Relaxed point defects in Na2CdTe2 (Ibam)

Each is one defect in a periodic cell, named by the atoms that it adds and removes. Nearby atoms may have rearranged, and its site needn't be the most stable one. Unless it was free, the lattice is the bulk crystal's, which may come from another functional.

One Te vacancy (Cd10Na20Te19), relaxed in r2SCAN+rVV10:
49
Lattice="3.7205 -6.2187 9.9424 3.7205 6.2187 9.9424 -11.1615 -6.2187 3.3141" pbc="T T T"
Cd 0.216 0.366 1.327
Na -2.456 -1.596 3.064
Cd -0.04 -0.008 4.877
Te -9.461 -7.661 6.455
Na -4.829 -1.619 6.564
Te -1.725 -1.598 6.552
Te 1.683 1.518 6.632
Te -5.479 -4.662 6.72
Na -1.063 -4.636 6.67
Na -8.559 -4.616 6.906
Cd -3.744 -6.266 8.347
Cd -0.026 -0.104 8.274
Na -8.622 -7.783 9.858
Na 1.09 -4.762 9.936
Te 1.664 -1.681 9.945
Na -2.647 -1.617 9.936
Na 2.435 1.615 9.943
Te 1.927 4.631 9.939
Te -5.496 -7.855 10.011
Te -2.036 -4.641 9.968
Na -6.301 -4.522 10.036
Te -1.723 1.478 9.962
Te -5.748 -1.41 10.06
Cd -3.739 -6.242 11.613
Cd -0.008 -0.129 11.631
Te 2.061 -4.615 13.148
Te -1.95 -7.781 13.231
Na -1.097 -4.563 13.213
Na -5.033 -1.737 13.236
Na 4.834 1.68 13.218
Na -6.393 -7.901 13.254
Te -5.554 -4.755 13.261
Te -1.85 -1.521 13.334
Te 1.659 1.511 13.304
Na -2.333 1.641 13.267
Na 2.607 -1.589 13.371
Cd -3.732 -6.263 14.878
Cd -0.022 -0.056 15.011
Te -5.445 -7.819 16.542
Te -1.969 -4.684 16.486
Na 1.209 -4.628 16.48
Na -2.635 -1.643 16.607
Te 1.768 -1.575 16.637
Te 5.828 1.608 16.588
Na 5.021 -1.602 16.82
Cd -3.73 -6.214 18.213
Na -1.075 -4.608 19.562
Na 2.587 -1.687 19.885
Cd -3.474 -5.812 21.825

One Te vacancy (Cd24Na48Te47, charge +2), relaxed in r2SCAN+rVV10:
119
Lattice="7.441 12.4373 -6.6283 11.1615 -6.2187 -9.9424 -14.8821 0 -6.6283" pbc="T T T"
Cd 3.346 5.735 -21.396
Te 5.574 4.854 -20.073
Te 2.012 7.725 -19.963
Te 1.769 1.594 -19.924
Na 0.912 4.523 -19.552
Cd 0.029 0.084 -18.249
Cd 3.759 6.248 -18.216
Cd 11.126 6.308 -18.193
Te 1.727 -1.511 -16.589
Na -2.604 -1.357 -16.583
Na 2.611 1.621 -16.582
Te 5.709 1.608 -16.614
Na 9.988 1.624 -16.588
Te -1.704 1.668 -16.616
Te 2.035 4.675 -16.565
Na 13.485 4.598 -16.506
Te 9.422 4.712 -16.532
Te -2.015 7.789 -16.518
Na 1.123 7.805 -16.455
Te 5.441 7.786 -16.504
Na 6.319 4.636 -16.36
Na -1.145 4.682 -16.419
Na 8.568 7.825 -16.444
Cd 7.42 0.013 -14.958
Cd 0.014 0.096 -14.954
Cd -3.746 6.169 -14.876
Cd 11.109 6.307 -14.855
Cd 3.705 6.229 -14.834
Te -1.752 -1.58 -13.401
Te 2.032 -4.619 -13.313
Na -4.872 -1.623 -13.309
Na 2.602 -1.565 -13.301
Te 5.719 -1.577 -13.292
Na 9.976 -1.618 -13.311
Te -5.699 1.549 -13.315
Na -2.6 1.61 -13.297
Te 1.755 1.604 -13.287
Na 4.899 1.596 -13.262
Te 9.135 1.574 -13.285
Na 12.247 1.608 -13.262
Na -4.775 10.579 -13.285
Te -1.729 10.896 -13.314
Na 6.242 -4.626 -13.223
Na -6.366 4.552 -13.235
Te -1.973 4.641 -13.241
Na 1.148 4.624 -13.172
Na 8.607 4.635 -13.179
Te 5.452 4.66 -13.212
Te 12.788 4.663 -13.227
Te -5.534 7.691 -13.23
Na -1.154 7.816 -13.231
Te 1.981 7.808 -13.2
Na 6.292 7.817 -13.17
Na 13.734 7.799 -13.209
Te 9.4 7.872 -13.176
Na -1.02 -4.532 -12.916
Cd -7.414 0.007 -11.65
Cd -0.013 0.003 -11.71
Cd 7.456 -0.022 -11.631
Cd -3.73 6.175 -11.591
Cd 3.725 6.232 -11.545
Cd 11.118 6.246 -11.546
Na 4.618 10.722 -10.298
Na -9.891 -1.594 -9.99
Te -5.679 -1.616 -10.025
Na -2.55 -1.607 -10.036
Te 1.696 -1.585 -10.041
Na 4.855 -1.587 -10.006
Te 9.204 -1.609 -9.985
Te -1.734 1.539 -10.03
Te 5.728 1.542 -9.965
Te -9.102 1.597 -9.971
Na -4.856 1.581 -10.015
Na 2.589 1.595 -10.021
Na 9.994 1.639 -9.98
Na 8.494 -4.651 -9.941
Te 5.421 -4.612 -9.896
Na -8.544 4.648 -9.923
Te -5.442 4.621 -9.926
Na -1.148 4.605 -9.936
Te 1.991 4.636 -9.934
Na 6.276 4.609 -9.925
Te 9.386 4.666 -9.919
Te -2.01 7.773 -9.949
Na 1.105 7.768 -9.932
Te 5.462 7.794 -9.88
Na -6.227 7.909 -9.925
Na 8.617 7.901 -9.891
Na -2.435 10.815 -9.923
Te 1.622 10.828 -9.868
Cd -7.385 -0.051 -8.367
Cd -0.009 -0.001 -8.378
Cd 7.465 -0.041 -8.325
Cd -3.723 6.195 -8.283
Cd 3.695 6.203 -8.251
Na 2.605 -1.572 -6.862
Na -4.856 -1.61 -6.793
Te -5.73 1.528 -6.654
Te 1.736 1.549 -6.7
Na -2.614 1.587 -6.701
Na 4.906 1.556 -6.737
Na -9.61 1.688 -6.68
Te -1.69 -1.56 -6.646
Te 5.728 -1.585 -6.642
Na -6.299 4.607 -6.642
Te -1.994 4.621 -6.624
Na 1.116 4.604 -6.639
Te 5.371 4.597 -6.577
Te 1.965 7.734 -6.566
Na 6.268 7.677 -6.63
Te 5.464 10.664 -6.631
Cd -7.415 -0.062 -4.981
Cd 0.03 0.025 -4.998
Cd 3.684 6.177 -4.9
Na 2.705 1.686 -3.666
Te -1.738 1.494 -3.253
Te 1.945 4.625 -3.183
Te 1.84 -1.364 -3.14
Cd -0.387 -0.478 -1.812

One Te vacancy (Cd24Na48Te47, charge +1, atomic moments summing to 0.4 μB), relaxed in r2SCAN+rVV10:
119
Lattice="7.441 12.4373 -6.6283 11.1615 -6.2187 -9.9424 -14.8821 0 -6.6283" pbc="T T T"
Cd 3.684 6.244 -21.776
Te 5.458 4.808 -20.077
Na 1.136 4.611 -19.981
Te 2.053 7.809 -20.031
Te 1.735 1.553 -19.888
Cd 3.704 6.255 -18.305
Cd 0 0.033 -18.223
Cd 11.147 6.215 -18.215
Na -2.599 -1.482 -16.591
Te 1.732 -1.538 -16.57
Te -1.748 1.605 -16.583
Na 2.581 1.616 -16.581
Te 5.701 1.58 -16.607
Na 9.99 1.605 -16.578
Na -1.143 4.625 -16.577
Te 1.998 4.662 -16.649
Te -2.007 7.79 -16.563
Na 1.12 7.796 -16.565
Te 5.435 7.755 -16.553
Na 6.282 4.622 -16.53
Na 13.599 4.581 -16.525
Te 9.422 4.666 -16.541
Na 8.595 7.821 -16.504
Cd -0.007 0.041 -14.932
Cd 7.425 0.014 -14.937
Cd -3.725 6.187 -14.92
Cd 3.679 6.177 -14.929
Cd 11.126 6.246 -14.863
Te -1.743 -1.61 -13.364
Te 2.008 -4.666 -13.272
Na -4.852 -1.571 -13.271
Na 2.574 -1.61 -13.27
Te 5.704 -1.574 -13.287
Na 9.994 -1.571 -13.285
Te -5.711 1.553 -13.273
Na -2.592 1.612 -13.279
Te 1.725 1.579 -13.278
Na 4.862 1.592 -13.275
Te 9.161 1.566 -13.277
Na 12.303 1.619 -13.263
Na -6.328 4.585 -13.264
Te -1.983 4.649 -13.262
Te 5.428 4.633 -13.277
Te -5.499 7.701 -13.261
Na -1.169 7.835 -13.266
Te 1.97 7.769 -13.276
Na 13.772 7.803 -13.272
Na -4.894 10.67 -13.263
Te -1.777 10.891 -13.269
Na 6.299 -4.63 -13.226
Na 1.13 4.609 -13.235
Na 8.569 4.611 -13.227
Te 12.883 4.672 -13.24
Na 6.243 7.801 -13.238
Te 9.377 7.807 -13.21
Na -1.072 -4.592 -12.965
Cd -0.024 -0.022 -11.666
Cd -7.415 -0.029 -11.613
Cd 7.447 -0.033 -11.626
Cd -3.725 6.189 -11.603
Cd 3.702 6.202 -11.609
Cd 11.144 6.235 -11.59
Na 8.491 -4.661 -9.96
Na -9.997 -1.599 -9.954
Te -5.679 -1.618 -9.976
Te 1.693 -1.574 -9.988
Na 4.843 -1.599 -9.954
Te 9.17 -1.607 -9.966
Te -1.755 1.528 -9.996
Te 5.73 1.541 -9.963
Na -4.897 1.604 -9.959
Na 2.59 1.596 -9.994
Na 9.981 1.611 -9.964
Te 1.969 4.639 -9.957
Na 6.297 4.598 -9.969
Te 9.415 4.648 -9.954
Te -2.006 7.779 -9.955
Na 1.123 7.803 -9.958
Na -6.268 7.883 -9.96
Te 5.39 -4.634 -9.921
Na -2.56 -1.633 -9.941
Te -9.099 1.562 -9.938
Na -8.579 4.617 -9.94
Te -5.46 4.638 -9.945
Na -1.158 4.601 -9.943
Te 5.44 7.752 -9.948
Na 8.592 7.893 -9.926
Na -2.572 10.818 -9.938
Te 1.74 10.837 -9.898
Na 4.887 10.817 -9.888
Cd -7.398 -0.094 -8.311
Cd -0.024 -0.01 -8.311
Cd 7.457 -0.043 -8.304
Cd -3.734 6.208 -8.3
Cd 3.702 6.191 -8.286
Na 2.582 -1.611 -6.688
Te 1.732 1.542 -6.672
Na -2.62 1.596 -6.662
Na 4.916 1.566 -6.715
Te 5.544 10.755 -6.652
Na -4.826 -1.639 -6.585
Te -1.695 -1.551 -6.578
Te 5.717 -1.587 -6.627
Te -5.749 1.52 -6.615
Na -9.632 1.656 -6.639
Na -6.279 4.593 -6.633
Te -2.017 4.631 -6.64
Na 1.108 4.589 -6.648
Te 5.413 4.615 -6.613
Te 1.965 7.716 -6.589
Na 6.265 7.75 -6.637
Cd -7.426 -0.09 -4.936
Cd 0.007 0.05 -4.921
Cd 3.7 6.162 -4.927
Na 2.707 1.637 -3.623
Te -1.674 1.586 -3.211
Te 1.972 4.598 -3.215
Te 1.763 -1.395 -3.146
Cd -0.021 0.042 -1.46
